Relaxed surfaces of PdCd16Te16 (I-43m)

Miller indices refer to the conventional cell with roughly a = 13.1 Å. A slab's termination, or an adsorbate's site, needn't be the most stable one. Unless it was free, the lattice is the bulk crystal's, which may come from another functional.

A (110) slab (32 Cd, 2 Pd and 32 Te atoms), relaxed in r2SCAN with the first 33 atoms held:
66
Lattice="11.3664 0 0 -3.7888 10.7164 0 0 0 30.6211" pbc="T T F"
Cd 6.621 1.34 11.829
Te 9.463 1.346 11.819
Cd 2.845 4.024 11.823
Te 5.683 4.019 11.83
Cd -0.943 6.689 11.829
Te 1.894 6.698 11.83
Te -1.885 9.37 11.819
Cd 6.63 9.377 11.83
Pd 0 0 14.15
Cd 2.842 0 14.15
Te 5.673 0 14.15
Cd -0.947 2.679 14.15
Te 1.904 2.692 14.15
Te -1.891 5.348 14.15
Cd 6.632 5.349 14.15
Cd 2.832 8.036 14.15
Te 5.674 8.024 14.15
Cd 6.621 1.34 16.472
Te 9.463 1.346 16.482
Cd 2.845 4.024 16.478
Te 5.683 4.019 16.471
Cd -0.943 6.689 16.472
Te 1.894 6.698 16.471
Te -1.885 9.37 16.482
Cd 6.63 9.377 16.471
Cd 2.845 0.003 18.799
Te 5.683 0 18.791
Cd -0.945 2.684 18.799
Te 1.898 2.684 18.799
Te -1.894 5.358 18.791
Cd 6.634 5.362 18.783
Cd 2.844 8.042 18.783
Te 5.687 8.042 18.782
Te 9.542 1.435 6.989
Te 5.756 4.126 7.005
Te 1.971 6.802 7.005
Te -1.828 9.474 6.989
Cd 6.899 1.72 7.787
Cd 3.107 4.394 7.791
Cd -0.678 7.077 7.787
Cd 6.895 9.751 7.788
Cd 10.376 2.62 9.404
Cd 6.591 5.3 9.424
Cd 2.8 7.981 9.424
Cd -0.989 10.656 9.404
Te 9.444 5.316 9.546
Te 1.864 10.676 9.546
Te 1.863 2.635 9.55
Te 5.657 8 9.561
Te 5.644 3.959 21.026
Te 1.851 6.641 21.026
Te 9.431 1.269 21.065
Te -1.947 9.314 21.065
Cd 6.579 1.241 21.22
Cd 2.792 3.948 21.248
Cd -1.022 6.616 21.22
Cd 6.546 9.258 21.239
Pd 4.464 6.313 22.201
Cd 3.055 0.355 22.833
Cd -0.684 2.999 22.833
Cd 6.967 5.651 22.921
Cd 3.006 8.452 22.921
Te 5.704 0.13 23.657
Te 1.95 2.757 23.655
Te -1.779 5.421 23.657
Te 5.757 8.141 23.699

A (110) slab (32 Cd, 2 Pd and 32 Te atoms), relaxed in r2SCAN with the first 33 atoms held:
66
Lattice="11.3664 0 0 -3.7888 10.7164 0 0 0 30.6413" pbc="T T F"
Te 1.885 2.666 11.839
Cd 10.41 2.678 11.839
Pd 3.789 5.358 11.839
Cd 6.63 5.358 11.839
Te 9.461 5.358 11.839
Cd 2.842 8.037 11.839
Te 5.693 8.051 11.839
Cd -0.945 10.707 11.839
Te 1.898 10.706 11.839
Cd 6.634 1.331 14.16
Te 9.472 1.34 14.159
Cd 2.842 4.019 14.159
Te 5.693 4.012 14.171
Cd -0.957 6.698 14.16
Te 1.885 6.704 14.171
Te -1.894 9.377 14.159
Cd 6.634 9.382 14.166
Cd 2.845 0.003 16.471
Te 5.683 0 16.479
Cd -0.945 2.684 16.471
Te 1.898 2.684 16.471
Te -1.894 5.358 16.479
Cd 6.634 5.362 16.487
Cd 2.844 8.042 16.487
Te 5.687 8.042 16.488
Cd 6.621 1.34 18.798
Te 9.463 1.346 18.788
Cd 2.845 4.024 18.792
Te 5.683 4.019 18.799
Cd -0.943 6.689 18.798
Te 1.894 6.698 18.799
Te -1.885 9.37 18.788
Cd 6.63 9.377 18.799
Te 5.756 0.103 7.001
Te 1.991 2.815 7.048
Te -1.821 5.461 7.001
Te 5.763 8.151 7
Cd 3.115 0.394 7.805
Cd -0.666 3.068 7.805
Cd 6.898 5.746 7.788
Cd 3.118 8.419 7.788
Cd 6.596 1.258 9.426
Cd -1.012 6.638 9.426
Cd 6.593 9.323 9.421
Cd 2.821 3.99 9.467
Te 5.678 3.968 9.548
Te 1.849 6.676 9.548
Te 9.447 1.302 9.552
Te -1.922 9.341 9.552
Pd 0.44 0.622 20.148
Te 1.932 2.732 21.139
Te 9.43 5.336 21.08
Te 5.645 7.983 21.076
Te 1.887 10.669 21.08
Cd 6.569 5.297 21.221
Cd 2.805 7.959 21.221
Cd 10.374 2.688 21.317
Cd -0.923 10.677 21.317
Cd 7.025 9.934 22.552
Cd 6.91 1.704 22.856
Cd -0.697 7.083 22.856
Cd 3.157 4.465 22.982
Te 9.534 1.437 23.683
Te 5.81 4.122 23.667
Te 1.949 6.852 23.667
Te -1.823 9.468 23.683

A (321) slab (48 Cd, 3 Pd and 48 Te atoms), relaxed in r2SCAN with the first 33 atoms held:
99
Lattice="11.3664 0 0 -3.7888 28.3528 0 0 0 24.0439" pbc="T T F"
Cd 6.63 0.506 10.707
Te 9.481 0.519 10.702
Cd 2.842 7.594 10.707
Te 5.693 7.592 10.72
Cd -0.943 14.683 10.698
Te 1.894 14.683 10.707
Te -1.894 21.771 10.707
Cd 6.634 21.762 10.708
Cd 6.634 5.055 11.587
Te 9.472 5.063 11.583
Cd 2.844 12.158 11.59
Te 5.687 12.159 11.59
Cd -0.943 19.242 11.575
Te 1.894 19.239 11.583
Te -1.905 26.328 11.583
Pd 3.789 26.328 11.583
Cd 6.63 26.328 11.583
Te 5.674 16.71 12.447
Te 1.894 2.531 12.46
Cd 10.423 2.539 12.465
Cd 6.634 9.626 12.467
Te 9.472 9.62 12.46
Cd 2.832 16.708 12.459
Cd -0.957 23.795 12.461
Te 1.885 23.783 12.465
Cd 2.832 0.001 13.338
Te 5.674 0.01 13.346
Cd -0.945 7.09 13.328
Te 1.898 7.09 13.328
Te -1.885 14.166 13.329
Cd 6.63 14.176 13.337
Cd 2.844 21.256 13.34
Te 5.687 21.255 13.341
Te 5.853 10.82 6.945
Te 9.806 3.754 7.01
Te 2.197 17.916 7.019
Te -1.599 25.008 7.023
Te 9.581 8.228 7.826
Te 5.825 15.23 7.847
Te 2.078 1.126 7.856
Te 2.068 22.409 7.891
Cd 6.882 8.523 8.197
Cd 7.536 3.453 8.291
Cd 3.699 9.969 8.261
Cd -0.07 17.589 8.293
Cd 7.504 24.673 8.313
Cd 10.852 1.639 8.522
Pd 4.368 7.26 8.517
Cd 3.236 15.771 8.498
Cd -0.538 22.892 8.51
Te 2.049 5.75 8.613
Te 2.014 27.034 8.741
Te 9.556 12.836 8.758
Te 5.793 19.921 8.771
Cd 10.536 5.86 8.96
Cd 6.75 12.783 8.966
Cd 2.99 19.978 9
Cd -0.795 27.067 9.001
Cd 6.302 17.328 9.63
Cd 2.522 3.196 9.723
Cd -1.346 10.268 9.729
Cd 2.472 24.484 9.754
Te 5.52 3.037 9.962
Te 1.662 10.14 10.015
Te -2.083 17.221 9.978
Te 5.475 24.296 9.987
Te 5.589 4.636 14.207
Te -1.987 18.841 14.213
Te 5.582 25.917 14.208
Te 1.922 11.842 14.256
Cd 3.086 9.339 14.426
Cd -1.045 11.586 14.441
Cd 6.464 18.669 14.419
Cd 2.647 25.757 14.409
Cd 6.89 2.207 14.483
Cd 2.636 4.494 14.475
Cd -0.747 16.374 14.483
Cd 6.871 23.473 14.455
Pd 5.638 15.791 15.119
Te 1.917 16.245 15.147
Te 9.553 2.122 15.179
Te 5.759 9.202 15.152
Te -1.832 23.4 15.179
Cd 7.084 6.708 15.29
Cd 3.584 13.869 15.299
Cd -0.495 20.904 15.307
Cd 7.083 27.976 15.308
Te 9.672 6.903 16.071
Te 2.093 21.112 16.083
Te -1.694 28.181 16.079
Cd 3.186 18.59 16.165
Cd -0.437 4.471 16.278
Cd 7.221 11.53 16.3
Cd -0.432 25.739 16.253
Te 5.842 13.837 16.843
Te 5.699 17.962 16.944
Te 9.743 10.967 17.006
Te 2.087 25.282 17.016
Te 2.068 3.969 17.066
